Relaxed structures: I4/mmm WSi2(001) on P4/mmm MnIr(112)

6 cells of WSi2(001) on 3 of MnIr(112), with [100] along [20-1]; the film is strained by +2.5% and −3.2% in the plane and +0.3% along its normal. The learned potential PET-MAD placed the film on the substrate, for up to three pairs of terminations. DFT then relaxed up to 6 Å on each side of the interface, with the rest of the substrate held and the rest of the film rigid, and the same atoms of each slab alone.

The interface (27 Ir, 27 Mn, 36 Si and 18 W atoms), relaxed in r2SCAN+rVV10:
108
Lattice="3.8584 5.2759 0 -7.7169 5.2759 0 0 0 35.84" pbc="T T F"
Ir 0 1.902 6.627
Mn -3.858 4.54 6.627
Mn 0 4.54 6.627
Ir -3.859 7.178 6.627
Ir 0 7.178 6.627
Mn -3.858 9.816 6.627
Ir -1.929 3.313 7.942
Ir 1.929 3.313 7.942
Mn -5.788 5.951 7.942
Mn -1.929 5.951 7.942
Mn 1.929 5.951 7.942
Ir -1.929 8.589 7.942
Mn 0 2.086 9.258
Ir -3.858 4.724 9.258
Ir 0 4.724 9.258
Mn -3.858 7.362 9.258
Mn 0 7.362 9.258
Ir -3.858 10 9.258
Mn -1.929 3.497 10.574
Mn 1.929 3.497 10.574
Ir -5.788 6.135 10.574
Ir -1.929 6.135 10.574
Ir 1.929 6.135 10.574
Mn -1.929 8.773 10.574
Ir 0 2.27 11.89
Mn -3.859 4.908 11.89
Mn 0 4.908 11.89
Ir -3.859 7.546 11.89
Ir 0 7.546 11.89
Mn -3.858 10.184 11.89
Ir 1.921 3.683 13.146
Ir -1.934 3.684 13.212
Mn -5.785 6.309 13.18
Mn -1.932 6.319 13.238
Mn 1.925 6.317 13.248
Ir -1.921 8.947 13.185
Ir -3.865 5.078 14.522
Mn -3.849 7.73 14.501
Ir -3.849 10.382 14.517
Mn -0.05 2.458 14.556
Ir 0.001 5.102 14.562
Mn 0.022 7.703 14.624
Mn 1.933 3.813 15.598
Ir -5.797 6.549 15.738
Mn -1.959 3.851 15.834
Mn -1.965 9.109 15.769
Ir -1.967 6.496 15.892
Ir 2.123 6.358 16.184
Mn -4.2 5.183 17.096
Mn -0.075 5.364 17.147
Ir -3.878 7.997 17.193
Ir -3.838 2.632 17.337
Ir 0.182 2.795 17.282
Mn -7.08 5.46 17.648
Si 2.283 4.469 17.792
Si -1.555 3.954 18.334
Si -1.832 8.705 18.47
Si 1.487 6.696 18.649
Si -5.756 7.475 18.691
Si -3.104 6.176 18.765
W -0.415 1.971 20.046
W 1.409 4.568 20.047
W -5.514 5.468 20.047
W -1.001 6.383 19.987
W -3.113 3.722 20.087
W -3.682 8.145 20.115
Si -0.822 4.154 21.235
Si -3.989 10.345 21.239
Si -3.298 5.956 21.317
Si 1.221 6.81 21.289
Si -5.899 7.673 21.314
Si -1.457 8.531 21.288
Si -0.44 1.966 22.615
Si -3.016 3.722 22.635
Si 1.491 4.603 22.631
Si -5.586 5.475 22.627
Si -1.064 6.354 22.608
Si -3.661 8.139 22.641
W -0.764 4.163 23.941
W -3.336 5.921 23.941
W 1.166 6.801 23.941
W -5.908 7.68 23.941
W -1.407 8.559 23.941
W -3.979 10.318 23.941
Si -0.44 1.963 25.234
Si -3.013 3.722 25.234
Si 1.489 4.601 25.234
Si -5.585 5.48 25.234
Si -1.083 6.36 25.234
Si -3.656 8.118 25.234
Si -0.76 4.159 26.543
Si -3.332 5.917 26.543
Si 1.169 6.797 26.543
Si -5.904 7.676 26.543
Si -1.403 8.555 26.543
Si -3.975 10.314 26.543
W -0.44 1.961 27.79
W -3.012 3.72 27.79
W 1.49 4.599 27.79
W -5.584 5.478 27.79
W -1.083 6.357 27.79
W -3.655 8.116 27.79
Si -0.756 4.159 29.084
Si -3.328 5.917 29.084
Si 1.173 6.797 29.084
Si -5.901 7.676 29.084
Si -1.399 8.555 29.084
Si -3.971 10.314 29.084

The strained slab of I4/mmm WSi2(001) alone (36 Si and 18 W atoms), relaxed in r2SCAN+rVV10:
54
Lattice="3.8584 5.2759 0 -7.7169 5.2759 0 0 0 24" pbc="T T F"
Si 1.071 2.434 6.866
Si -1.501 4.193 6.866
Si 3 5.072 6.866
Si -4.074 5.951 6.866
Si 0.428 6.831 6.866
Si -2.144 8.589 6.865
W -1.18 1.994 8.118
W -3.752 3.753 8.118
W 0.749 4.632 8.118
W -6.324 5.512 8.118
W -1.823 6.391 8.118
W -4.395 8.149 8.118
Si 1.071 2.434 9.39
Si -1.502 4.193 9.39
Si 3 5.072 9.39
Si -4.074 5.951 9.39
Si 0.428 6.831 9.39
Si -2.145 8.589 9.39
Si -1.181 1.995 10.697
Si -3.754 3.754 10.697
Si 0.748 4.633 10.697
Si -6.326 5.512 10.697
Si -1.824 6.392 10.697
Si -4.397 8.15 10.697
W 1.069 2.435 11.999
W -1.503 4.194 11.999
W 2.998 5.073 11.999
W -4.075 5.952 11.999
W 0.426 6.832 11.999
W -2.146 8.59 11.999
Si -1.18 1.994 13.293
Si -3.752 3.752 13.293
Si 0.75 4.632 13.293
Si -6.324 5.511 13.293
Si -1.823 6.391 13.293
Si -4.395 8.149 13.293
Si 1.073 2.431 14.601
Si -1.499 4.189 14.601
Si 3.002 5.069 14.601
Si -4.072 5.948 14.601
Si 0.43 6.827 14.601
Si -2.142 8.586 14.601
W -1.179 1.992 15.849
W -3.751 3.75 15.849
W 0.75 4.63 15.849
W -6.324 5.509 15.849
W -1.822 6.388 15.849
W -4.394 8.147 15.849
Si 1.077 2.431 17.142
Si -1.495 4.189 17.142
Si 3.006 5.069 17.142
Si -4.068 5.948 17.142
Si 0.434 6.827 17.142
Si -2.139 8.586 17.142
